Relaxed structures: Pm-3m Ti3AlC(110) on P6/mmm SrPd5(10-10)

4 cells of Ti3AlC(110) on 4 of SrPd5(10-10), with [1-11] along [1-213]; the film is strained by +0.9% and −4.3% in the plane and +1.7% along its normal. The learned potential PET-MAD placed the film on the substrate, for up to three pairs of terminations. DFT then relaxed up to 6 Å on each side of the interface, with the rest of the substrate held and the rest of the film rigid, and the same atoms of each slab alone.

The interface (16 Al, 16 C, 60 Pd, 12 Sr and 48 Ti atoms), relaxed in r2SCAN+rVV10:
152
Lattice="4.3904 5.3874 0 -8.7808 10.7747 0 0 0 38.4" pbc="T T F"
Pd -2.196 5.386 7.171
Pd 2.195 5.386 7.171
Pd -6.586 10.773 7.171
Pd -2.196 10.773 7.171
Sr 0.002 2.695 7.316
Sr -4.389 8.082 7.316
Sr 0.002 8.082 7.316
Sr -4.389 13.469 7.316
Pd 0.001 -0.001 8.723
Pd -4.39 5.387 8.723
Pd 0.001 5.387 8.723
Pd -4.39 10.774 8.723
Pd -2.193 4.037 9.497
Pd 2.197 4.037 9.497
Pd -2.195 6.734 9.499
Pd 2.196 6.734 9.499
Pd -6.583 9.425 9.497
Pd -2.193 9.425 9.497
Pd -6.585 12.121 9.499
Pd -2.195 12.121 9.499
Pd 0.001 2.694 10.312
Pd -4.39 8.081 10.312
Pd 0.001 8.081 10.312
Pd -4.39 13.469 10.312
Sr 0.002 0.002 11.836
Pd 2.194 2.692 11.829
Sr -4.388 5.389 11.836
Sr 0.002 5.389 11.836
Pd -2.196 8.079 11.829
Pd 2.194 8.079 11.829
Sr -4.388 10.776 11.836
Pd -2.196 13.466 11.829
Pd 0 2.694 13.372
Pd -4.39 8.081 13.372
Pd 0 8.081 13.372
Pd -4.39 13.468 13.372
Pd -2.195 4.04 14.15
Pd 2.195 4.04 14.15
Pd -2.195 6.734 14.15
Pd 2.195 6.734 14.15
Pd -6.586 9.428 14.15
Pd -2.195 9.428 14.15
Pd -6.586 12.122 14.15
Pd -2.195 12.122 14.15
Pd -0.01 5.42 14.808
Pd 4.369 5.382 14.811
Pd -4.367 10.738 14.844
Pd -4.36 5.478 15.035
Sr -0.233 8.181 16.25
Sr 0.062 2.859 16.308
Pd -6.465 10.593 16.422
Sr -4.28 13.392 16.382
Sr -4.269 8.082 16.625
Pd -2.262 10.739 16.56
Pd -2.026 5.298 16.71
Pd 1.744 5.939 16.783
Pd -0.086 0.195 17.427
Pd 0.021 10.654 18.014
Pd -4.42 10.79 18.271
Pd 1.914 8.336 18.379
Pd -6.633 12.291 18.354
Pd 2.514 4.095 18.472
Pd -0.825 6.968 18.811
Pd -7.111 9.555 18.85
Pd -2.18 12.312 18.784
Pd -0.155 4.439 18.861
Pd -2.051 9.531 19.182
Pd -0.081 1.617 19.6
Pd -2.54 5.217 19.866
Pd -4.605 13.17 19.874
Pd 1.663 6.196 19.999
Pd -4.786 8.729 19.992
Ti 0.168 8.517 20.471
Ti 1.518 3.472 20.643
Ti -5.007 6.147 20.562
Ti -6.306 11.105 20.608
Ti -3.439 11.019 20.748
Ti -4.67 15.565 20.705
Ti -2.508 7.579 20.785
Ti -1.397 3.161 20.892
Ti -2.541 13.706 21.714
Ti -0.334 5.693 21.797
C -0.917 7.673 22.084
C -7.519 10.309 22.098
C -2.033 11.729 22.103
C 0.138 3.677 22.174
Al -3.144 4.999 22.332
Al -5.347 13.043 22.328
Ti 0.63 1.575 22.446
Al 2.386 6.282 22.384
Al -4.218 9.003 22.427
Ti -1.55 9.677 22.434
Ti 0.487 7.969 23.61
Ti -6.131 10.623 23.646
Ti -1.208 3.422 23.736
Ti 1.529 3.994 23.683
Ti -5.054 6.703 23.651
Ti -2.223 7.25 23.711
Ti -3.41 11.487 23.683
Ti -4.442 15.293 23.69
Al 0.711 1.597 25.197
C 2.917 4.296 25.182
Ti -3.167 4.967 25.245
Al -0.366 5.669 25.195
Ti 2.415 6.331 25.21
C -3.676 6.994 25.173
C 1.795 8.337 25.179
Ti -4.17 9.026 25.227
Al -1.48 9.689 25.194
C -4.778 11.029 25.171
Ti -5.368 13.035 25.236
Al -2.563 13.728 25.194
Ti -1.21 3.285 26.682
Ti 1.532 3.966 26.684
Ti -5.053 6.66 26.684
Ti -2.307 7.326 26.682
Ti 0.435 8.006 26.684
Ti -6.151 10.7 26.684
Ti -3.405 11.366 26.682
Ti -4.502 15.407 26.682
Ti 0.711 1.607 28.079
Ti -0.386 5.647 28.079
Ti -1.484 9.688 28.079
Ti -2.581 13.728 28.079
C 0.159 3.626 28.179
Al -3.133 4.975 28.196
Al 2.355 6.322 28.196
C -0.938 7.667 28.179
Al -4.23 9.016 28.196
C -7.524 10.361 28.179
C -2.036 11.707 28.179
Al -5.328 13.056 28.196
Ti -1.196 3.281 29.715
Ti 1.522 3.97 29.712
Ti -5.063 6.663 29.712
Ti -2.294 7.321 29.715
Ti 0.425 8.01 29.712
Ti -6.161 10.704 29.712
Ti -3.392 11.362 29.715
Ti -4.489 15.402 29.715
Al 0.711 1.607 30.871
Al -0.387 5.648 30.871
Al -1.484 9.688 30.871
Al -2.582 13.729 30.871
C 2.904 4.299 31.139
C -3.681 6.993 31.139
C 1.807 8.339 31.139
C -4.779 11.033 31.139
Ti -3.132 4.975 31.284
Ti 2.356 6.322 31.284
Ti -4.23 9.015 31.284
Ti -5.328 13.056 31.284

The strained slab of Pm-3m Ti3AlC(110) alone (16 Al, 16 C and 48 Ti atoms), relaxed in r2SCAN+rVV10:
80
Lattice="4.3904 5.3874 0 -8.7808 10.7747 0 0 0 24" pbc="T T F"
Ti -1.195 3.295 6.737
Ti 1.543 3.939 6.733
Ti -5.042 6.633 6.733
Ti -2.292 7.335 6.737
Ti 0.446 7.98 6.733
Ti -6.14 10.674 6.733
Ti -3.39 11.376 6.737
Ti -4.488 15.416 6.737
C 0.177 3.617 8.133
Al -3.116 4.964 8.107
Al 2.372 6.311 8.107
C -0.921 7.658 8.133
Al -4.214 9.005 8.107
C -7.507 10.352 8.133
C -2.019 11.698 8.133
Al -5.312 13.045 8.107
Ti 0.725 1.597 8.298
Ti -0.372 5.638 8.298
Ti -1.47 9.678 8.298
Ti -2.568 13.719 8.298
Ti -1.187 3.283 9.665
Ti 1.542 3.953 9.662
Ti -5.043 6.647 9.662
Ti -2.284 7.323 9.665
Ti 0.445 7.993 9.662
Ti -6.141 10.687 9.662
Ti -3.382 11.364 9.665
Ti -4.48 15.404 9.665
Al 0.726 1.598 11.155
C 2.92 4.291 11.157
Ti -3.115 4.965 11.156
Al -0.371 5.638 11.155
Ti 2.373 6.312 11.156
C -3.665 6.985 11.157
C 1.823 8.332 11.157
Ti -4.213 9.005 11.156
Al -1.469 9.679 11.155
C -4.763 11.025 11.157
Ti -5.311 13.046 11.156
Al -2.567 13.719 11.155
Ti -1.193 3.277 12.649
Ti -2.291 7.318 12.649
Ti -3.389 11.358 12.649
Ti -4.486 15.399 12.649
Ti 1.548 3.958 12.652
Ti -5.037 6.652 12.652
Ti 0.451 7.998 12.652
Ti -6.135 10.692 12.652
Ti 0.727 1.599 14.046
Ti -0.37 5.639 14.046
Ti -1.468 9.68 14.046
Ti -2.565 13.72 14.046
C 0.175 3.619 14.147
C -0.922 7.659 14.147
C -7.508 10.353 14.147
C -2.02 11.7 14.147
Al -3.117 4.967 14.163
Al 2.371 6.314 14.163
Al -4.214 9.008 14.163
Al -5.312 13.048 14.163
Ti -1.18 3.273 15.683
Ti 1.538 3.962 15.679
Ti -5.047 6.655 15.679
Ti -2.278 7.314 15.683
Ti 0.441 8.002 15.679
Ti -6.145 10.696 15.679
Ti -3.376 11.354 15.683
Ti -4.473 15.395 15.683
Al 0.727 1.599 16.838
Al -0.37 5.64 16.838
Al -1.468 9.68 16.838
Al -2.566 13.721 16.838
C 2.92 4.291 17.106
C -3.665 6.985 17.106
C 1.823 8.332 17.106
C -4.763 11.025 17.106
Ti -3.116 4.967 17.251
Ti 2.372 6.314 17.251
Ti -4.214 9.007 17.251
Ti -5.311 13.048 17.251

The interface (16 Al, 16 C, 60 Pd, 12 Sr and 48 Ti atoms), relaxed in r2SCAN+rVV10:
152
Lattice="4.3904 5.3874 0 -8.7808 10.7747 0 0 0 38.4" pbc="T T F"
Pd -2.196 5.386 6.952
Pd 2.195 5.386 6.952
Pd -6.586 10.773 6.952
Pd -2.196 10.773 6.952
Sr 0.002 2.695 7.096
Sr -4.389 8.082 7.096
Sr 0.002 8.082 7.096
Sr -4.389 13.469 7.096
Pd 0.001 -0.001 8.504
Pd -4.39 5.387 8.504
Pd 0.001 5.387 8.504
Pd -4.39 10.774 8.504
Pd -2.193 4.037 9.277
Pd 2.197 4.037 9.277
Pd -2.195 6.734 9.279
Pd 2.196 6.734 9.279
Pd -6.583 9.425 9.277
Pd -2.193 9.425 9.277
Pd -6.585 12.121 9.279
Pd -2.195 12.121 9.279
Pd 0.001 2.694 10.093
Pd -4.39 8.081 10.093
Pd 0.001 8.081 10.093
Pd -4.39 13.469 10.093
Sr 0.002 0.002 11.616
Pd 2.194 2.692 11.61
Sr -4.388 5.389 11.616
Sr 0.002 5.389 11.616
Pd -2.196 8.079 11.61
Pd 2.194 8.079 11.61
Sr -4.388 10.776 11.616
Pd -2.196 13.466 11.61
Pd 0 2.694 13.152
Pd -4.39 8.081 13.152
Pd 0 8.081 13.152
Pd -4.39 13.468 13.152
Pd -2.195 4.04 13.93
Pd 2.195 4.04 13.93
Pd -2.195 6.734 13.93
Pd 2.195 6.734 13.93
Pd -6.586 9.428 13.93
Pd -2.195 9.428 13.93
Pd -6.586 12.122 13.93
Pd -2.195 12.122 13.93
Pd -0.045 0.09 14.741
Pd 0.016 5.385 14.678
Pd -4.361 10.754 14.688
Pd 0.004 10.763 14.677
Sr -4.469 13.501 16.026
Sr -4.465 8.018 16.122
Sr 0.388 8.125 16.169
Pd -6.614 10.87 16.228
Pd -2.113 5.364 16.289
Sr 0.009 2.843 16.431
Pd -2.065 10.242 16.391
Pd 2.079 5.456 16.47
Pd -4.319 11.027 17.514
Pd -1.979 7.544 17.734
Pd -4.402 15.845 17.679
Pd -1.867 12.161 18.138
Pd -6.354 9.369 18.427
Pd 0.171 5.845 18.476
Pd -6.92 12.288 18.626
Pd -0.79 9.757 18.791
Pd -2.44 5.07 18.893
Pd 2.758 6.587 19.069
Pd -4.191 13.33 19.117
Pd -3.626 9.087 19.191
Pd 2.379 4.01 19.741
Ti -4.236 6.72 19.692
Ti 1.086 8.262 19.672
Ti -5.208 11.04 19.907
Ti -8.234 10.315 20.097
Pd -0.623 3.411 20.303
Pd -1.713 7.432 20.424
Pd -2.812 11.437 20.569
Ti 0.672 5.838 20.969
Ti -5.995 8.568 21.236
C 1.171 3.895 21.424
C -5.29 6.593 21.413
C 0.179 7.842 21.41
Ti -0.546 9.86 21.448
C -6.539 10.6 21.375
Ti -7.101 12.643 21.412
Al -2.132 5.151 21.498
Al 3.375 6.626 21.6
Al -3.242 9.183 21.64
Al -4.339 13.318 21.617
Ti 2.607 4.285 22.861
Ti -3.939 6.851 22.922
Ti 1.531 8.204 22.909
Ti -5.077 10.94 22.882
Ti -0.147 3.636 22.988
Ti -1.157 7.467 23.018
Ti -7.809 10.241 22.96
Ti -2.271 11.658 23.056
C -1.533 3.187 24.436
C -2.628 7.223 24.44
Al -5.893 8.604 24.42
Al -0.412 9.912 24.416
C -3.741 11.26 24.431
Al -7.002 12.631 24.404
C -4.835 15.312 24.426
Ti -0.934 1.188 24.489
Ti -2.058 5.208 24.518
Al 0.698 5.888 24.472
Ti -3.115 9.256 24.488
Ti -4.255 13.293 24.516
Ti -0.152 3.527 25.941
Ti 2.589 4.2 25.944
Ti -3.996 6.894 25.944
Ti -1.249 7.567 25.941
Ti 1.492 8.24 25.944
Ti -7.835 10.261 25.941
Ti -5.094 10.934 25.944
Ti -2.347 11.608 25.941
C 1.209 3.87 27.438
Al -2.129 5.194 27.442
Ti 0.626 5.882 27.356
Al 3.359 6.541 27.442
C 0.111 7.911 27.438
Ti -5.96 8.575 27.356
Al -3.226 9.235 27.442
Ti -0.471 9.922 27.356
C -6.474 10.605 27.438
C -0.986 11.951 27.438
Ti -7.057 12.616 27.356
Al -4.324 13.275 27.442
Ti -0.271 3.5 28.811
Ti -1.368 7.541 28.811
Ti -7.954 10.235 28.811
Ti -2.466 11.581 28.811
Ti 2.461 4.183 29.064
Ti -4.124 6.877 29.064
Ti 1.364 8.224 29.064
Ti -5.222 10.918 29.064
Al 0.533 5.862 30.159
Al -6.052 8.556 30.159
Al -0.564 9.903 30.159
Al -7.15 12.596 30.159
Ti -2.159 5.185 30.41
Ti 3.329 6.532 30.41
Ti -3.257 9.226 30.41
Ti -4.354 13.267 30.41
C -1.537 3.185 30.556
C -2.635 7.226 30.556
C -3.732 11.266 30.556
C -4.83 15.307 30.556
Ti 0.114 3.593 31.503
Ti -0.984 7.633 31.503
Ti -7.57 10.327 31.503
Ti -2.082 11.674 31.503

The strained slab of Pm-3m Ti3AlC(110) alone (16 Al, 16 C and 48 Ti atoms), relaxed in r2SCAN+rVV10:
80
Lattice="4.3904 5.3874 0 -8.7808 10.7747 0 0 0 25.6" pbc="T T F"
Ti 2.847 4.258 7.201
Ti -3.739 6.951 7.201
Ti 1.749 8.298 7.201
Ti -4.837 10.992 7.201
C 1.183 3.846 8.117
C 0.085 7.887 8.117
C -6.5 10.581 8.116
C -1.012 11.927 8.117
Ti 0.646 5.867 8.351
Ti -5.939 8.561 8.352
Ti -0.452 9.907 8.351
Ti -7.037 12.601 8.351
Al -2.189 5.184 8.56
Al 3.299 6.531 8.56
Al -3.287 9.224 8.56
Al -4.385 13.265 8.56
Ti -0.25 3.504 9.662
Ti -1.347 7.544 9.662
Ti -7.933 10.238 9.662
Ti -2.445 11.585 9.662
Ti 2.47 4.167 9.895
Ti -4.116 6.861 9.895
Ti 1.372 8.208 9.895
Ti -5.213 10.902 9.895
C -1.52 3.186 11.286
Al 0.626 5.862 11.275
C -2.617 7.226 11.286
Al -5.959 8.556 11.275
Al -0.471 9.902 11.275
C -3.715 11.267 11.286
Al -7.057 12.596 11.275
C -4.812 15.307 11.286
Ti -2.1 5.198 11.396
Ti 3.388 6.544 11.396
Ti -3.198 9.238 11.396
Ti -4.296 13.279 11.396
Ti -0.136 3.521 12.798
Ti 2.605 4.194 12.801
Ti -3.98 6.888 12.801
Ti -1.233 7.561 12.798
Ti 1.508 8.234 12.801
Ti -7.819 10.255 12.798
Ti -5.078 10.928 12.801
Ti -2.331 11.602 12.798
Ti 0.642 5.876 14.213
Ti -5.944 8.57 14.213
Ti -0.455 9.916 14.213
Ti -7.041 12.61 14.213
C 1.225 3.864 14.294
Al -2.113 5.188 14.299
Al 3.375 6.535 14.299
C 0.127 7.905 14.294
Al -3.21 9.229 14.299
C -6.458 10.599 14.294
C -0.97 11.945 14.294
Al -4.308 13.269 14.299
Ti -0.255 3.494 15.668
Ti -1.352 7.535 15.668
Ti -7.938 10.229 15.668
Ti -2.45 11.575 15.668
Ti 2.477 4.177 15.921
Ti -4.108 6.871 15.921
Ti 1.38 8.218 15.921
Ti -5.206 10.912 15.921
Al 0.55 5.856 17.016
Al -6.036 8.55 17.016
Al -0.548 9.897 17.016
Al -7.134 12.59 17.016
Ti -2.143 5.179 17.267
Ti 3.345 6.526 17.267
Ti -3.241 9.22 17.267
Ti -4.338 13.261 17.267
C -1.521 3.179 17.412
C -2.618 7.22 17.412
C -3.716 11.26 17.412
C -4.814 15.301 17.412
Ti 0.13 3.587 18.36
Ti -0.968 7.627 18.36
Ti -7.554 10.321 18.36
Ti -2.066 11.668 18.36

The interface (16 Al, 16 C, 60 Pd, 12 Sr and 48 Ti atoms), relaxed in r2SCAN+rVV10:
152
Lattice="4.3904 5.3874 0 -8.7808 10.7747 0 0 0 38.4" pbc="T T F"
Pd -2.196 5.386 7.238
Pd 2.195 5.386 7.238
Pd -6.586 10.773 7.238
Pd -2.196 10.773 7.238
Sr 0.002 2.695 7.382
Sr -4.389 8.082 7.382
Sr 0.002 8.082 7.382
Sr -4.389 13.469 7.382
Pd 0.001 -0.001 8.79
Pd -4.39 5.387 8.79
Pd 0.001 5.387 8.79
Pd -4.39 10.774 8.79
Pd -2.193 4.037 9.563
Pd 2.197 4.037 9.563
Pd -2.195 6.734 9.565
Pd 2.196 6.734 9.565
Pd -6.583 9.425 9.563
Pd -2.193 9.425 9.563
Pd -6.585 12.121 9.565
Pd -2.195 12.121 9.565
Pd 0.001 2.694 10.379
Pd -4.39 8.081 10.379
Pd 0.001 8.081 10.379
Pd -4.39 13.469 10.379
Sr 0.002 0.002 11.902
Pd 2.194 2.692 11.896
Sr -4.388 5.389 11.902
Sr 0.002 5.389 11.902
Pd -2.196 8.079 11.896
Pd 2.194 8.079 11.896
Sr -4.388 10.776 11.902
Pd -2.196 13.466 11.896
Pd 0 2.694 13.438
Pd -4.39 8.081 13.438
Pd 0 8.081 13.438
Pd -4.39 13.468 13.438
Pd -2.195 4.04 14.216
Pd 2.195 4.04 14.216
Pd -2.195 6.734 14.216
Pd 2.195 6.734 14.216
Pd -6.586 9.428 14.216
Pd -2.195 9.428 14.216
Pd -6.586 12.122 14.216
Pd -2.195 12.122 14.216
Pd 0.023 5.412 14.883
Pd -4.392 10.764 14.902
Pd -0.005 0.019 15.075
Pd -0.005 10.768 15.074
Sr -0.285 2.828 16.378
Sr -4.408 13.467 16.426
Pd -2.092 5.22 16.534
Sr 0.006 8 16.454
Sr -4.394 8.106 16.483
Pd -2.29 10.967 16.573
Pd 2.052 5.075 16.719
Pd -6.417 10.973 16.671
Pd 0.054 0.35 17.872
Pd -4.278 5.376 18.003
Pd 1.764 2.748 18.354
Pd 2.036 7.006 18.518
Pd -2.082 9.292 18.495
Pd -1.876 6.707 18.564
Pd -6.798 9.007 18.559
Pd -4.486 10.346 18.581
Pd -2.247 4.179 19.236
Pd 0.335 4.971 19.19
Pd -1.969 11.875 19.179
Pd -4.639 12.806 19.406
Pd 2.938 4.777 19.809
Pd -4.043 7.756 19.839
Pd -0.066 8.321 19.91
Pd -6.828 11.323 19.858
Ti -0.322 2.092 20.113
C -0.819 3.991 20.741
Al -4.242 5.381 20.684
C -2.066 8.097 20.67
Ti -2.728 10.123 20.806
C -3.172 12.277 20.844
C 0.136 0.226 20.891
Ti -1.424 6.084 20.927
Al 1.361 6.602 20.934
Al -5.344 9.574 20.919
Ti -3.565 14.397 20.884
Al -6.417 13.54 21.05
Ti -2.353 3.643 22.161
Ti -1.651 12.486 22.186
Ti 0.473 4.285 22.295
Ti -4.512 11.914 22.331
Ti 3.209 5.204 22.44
Ti -3.319 7.78 22.385
Ti -0.769 8.533 22.389
Ti -7.318 11.358 22.448
C 1.779 4.769 23.834
Ti -4.191 5.449 23.77
Al -1.481 6.077 23.825
Ti 1.186 6.772 23.788
C -4.791 7.467 23.785
C 0.739 8.811 23.763
Ti -5.346 9.492 23.751
Al -2.595 10.202 23.821
C -5.852 11.518 23.845
Al -3.67 14.217 23.849
Al -0.41 2.129 23.92
Ti -6.377 13.559 23.931
Ti -2.311 3.748 25.299
Ti 0.441 4.46 25.346
Ti 3.151 5.179 25.334
Ti -3.418 7.822 25.307
Ti -0.663 8.509 25.295
Ti -7.244 11.186 25.332
Ti -4.504 11.819 25.345
Ti -1.762 12.525 25.292
Ti -0.388 2.094 26.814
C -0.939 4.114 26.813
Al -4.231 5.461 26.816
Ti -1.486 6.135 26.814
Al 1.257 6.808 26.816
C -2.037 8.155 26.813
Al -5.329 9.502 26.816
Ti -2.583 10.175 26.814
C -8.622 10.848 26.813
C -3.134 12.195 26.813
Al -6.426 13.543 26.816
Ti -3.681 14.216 26.814
Ti -2.302 3.779 28.297
Ti 0.431 4.447 28.294
Ti 3.186 5.125 28.297
Ti -3.399 7.819 28.297
Ti -0.667 8.487 28.294
Ti -7.252 11.181 28.294
Ti -4.497 11.86 28.297
Ti -1.764 12.528 28.294
C 1.808 4.783 29.778
Ti -4.226 5.457 29.751
Ti 1.262 6.804 29.751
C -4.778 7.476 29.778
C 0.71 8.823 29.778
Ti -5.323 9.498 29.751
C -5.875 11.517 29.778
Ti -6.421 13.538 29.751
Al -0.385 2.092 29.877
Al -1.483 6.133 29.877
Al -2.58 10.173 29.877
Al -3.678 14.214 29.877
Ti -2.337 3.765 31.23
Ti 0.466 4.463 31.231
Ti 3.151 5.112 31.23
Ti -3.435 7.806 31.23
Ti -0.632 8.503 31.231
Ti -7.217 11.197 31.231
Ti -4.532 11.846 31.23
Ti -1.729 12.544 31.231

The strained slab of Pm-3m Ti3AlC(110) alone (16 Al, 16 C and 48 Ti atoms), relaxed in r2SCAN+rVV10:
80
Lattice="4.3904 5.3874 0 -8.7808 10.7747 0 0 0 24" pbc="T T F"
Ti -0.396 2.102 6.672
Ti -1.494 6.142 6.674
Ti -2.591 10.183 6.672
Ti -3.689 14.223 6.673
C -0.944 4.12 6.836
C -2.042 8.161 6.836
C -8.627 10.855 6.836
C -3.139 12.201 6.836
Al -4.237 5.469 7.122
Al 1.251 6.816 7.122
Al -5.335 9.509 7.122
Al -6.432 13.55 7.122
Ti -2.338 3.788 8.273
Ti 0.45 4.454 8.273
Ti 3.15 5.136 8.273
Ti -3.436 7.83 8.273
Ti -0.648 8.496 8.273
Ti -7.234 11.189 8.273
Ti -4.533 11.87 8.274
Ti -1.746 12.536 8.273
Al -0.396 2.102 9.821
C 1.799 4.796 9.825
Al -1.494 6.142 9.821
C -4.786 7.489 9.825
C 0.702 8.836 9.825
Al -2.591 10.183 9.821
C -5.884 11.53 9.825
Al -3.689 14.223 9.821
Ti -4.237 5.469 9.951
Ti 1.25 6.816 9.95
Ti -5.335 9.509 9.95
Ti -6.433 13.55 9.951
Ti -2.327 3.785 11.348
Ti 0.438 4.458 11.347
Ti 3.16 5.132 11.348
Ti -3.425 7.826 11.348
Ti -0.66 8.498 11.347
Ti -7.246 11.192 11.347
Ti -4.523 11.866 11.348
Ti -1.758 12.539 11.347
Ti -0.395 2.102 12.835
C -0.945 4.122 12.834
Al -4.237 5.47 12.837
Ti -1.492 6.143 12.835
Al 1.25 6.816 12.837
C -2.043 8.163 12.834
Al -5.335 9.51 12.837
Ti -2.59 10.183 12.835
C -8.629 10.856 12.834
C -3.141 12.203 12.834
Al -6.433 13.551 12.837
Ti -3.687 14.224 12.835
Ti -2.308 3.787 14.319
Ti 0.425 4.455 14.316
Ti 3.18 5.133 14.319
Ti -3.406 7.827 14.319
Ti -0.673 8.495 14.316
Ti -7.259 11.189 14.316
Ti -4.503 11.868 14.319
Ti -1.771 12.536 14.316
C 1.802 4.791 15.799
Ti -4.232 5.465 15.772
Ti 1.256 6.812 15.772
C -4.784 7.484 15.799
C 0.704 8.831 15.799
Ti -5.33 9.506 15.772
C -5.882 11.525 15.799
Ti -6.427 13.546 15.772
Al -0.391 2.1 15.898
Al -1.489 6.141 15.898
Al -2.586 10.181 15.898
Al -3.684 14.222 15.898
Ti -2.343 3.773 17.251
Ti 0.46 4.471 17.252
Ti 3.145 5.12 17.251
Ti -3.441 7.814 17.251
Ti -0.638 8.511 17.252
Ti -7.223 11.205 17.252
Ti -4.539 11.854 17.251
Ti -1.735 12.552 17.252
